Trigonal Ba3Ga4O9 from first principles

This crystal was modelled from Ba3Sc4O9 (R-3; itself a constructed crystal) by replacing Sc by Ga.

r2SCAN: meta-GGA DFT (our DFT code), gave the structure
HSE06: hybrid DFT (VASP), at the r2SCAN geometry
PBEsol: plane-wave DFT (our DFT code), relaxed for itself

Computing times, on virtual CPUs of a shared AMD EPYC server
Method | k-points | One run
r2SCAN (our DFT code) | 5×5×5 | 45 s on 1 CPU
PBEsol (our DFT code) | 5×5×5 | 38 s on 1 CPU
SCAN+rVV10 (VASP) | 5×5×5 | not given
r2SCAN+rVV10 (our DFT code) | 5×5×5 | 33 s on 1 CPU
DD-r2SCANH (VASP) | 3×3×3 | not given
HSE06 (VASP) | 3×3×3 | not given
One run is the wall time to compute the 16-atom cell from scratch, at fixed geometry with those k-points, plus any analysis of its bands, orbitals and charges, which differs between methods. One run of DD-r2SCANH (VASP) leaves out the run for its permittivity.

A machine-learned potential finds that this structure, once disturbed, distorts and gains at least 99 meV per atom.

The crystal is trigonal (R-3m). Its primitive cell in extended XYZ format, in Å:
16
Lattice="-5.5777 0 0 2.7889 -4.8304 0 2.7889 1.6101 7.5556" pbc="T T T"
O 1.394 -2.415 0
O -2.789 0 0
O -1.394 -2.415 0
O 0 -1.533 5.04
O 0 -1.687 2.516
O -1.328 0.767 5.04
O 1.328 -3.987 2.516
O 1.328 0.767 5.04
O -1.328 -3.987 2.516
Ga 0 -3.22 3.942
Ga 0 0 3.613
Ga 0 -3.22 1.131
Ga 0 0 6.425
Ba 0 0 0
Ba 2.789 -1.61 5.482
Ba -2.789 -1.61 2.073

Property | r2SCAN | HSE06 | PBEsol
Band gap (eV) | 2.83 | 3.82 | 2.16
Formation energy (eV/atom) | −2.351 | n/a | −2.217
Volume per atom (Å³) | 12.72 | n/a | 12.62
Harmonic-mean electron mass (m_e) | 0.255 | n/a | 0.230
Mean electronic permittivity | 4.37 | n/a | 4.85

In r2SCAN the gap is nearly direct; the valence edge is mainly O p; the conduction edge is mainly Ga s and O s. The hybrid DD-r2SCANH in the program VASP disagrees on the band gap, giving 4.83 eV.

At 0 K, r2SCAN finds it unstable, with imaginary vibration at the zone centre (down to 72i cm⁻¹).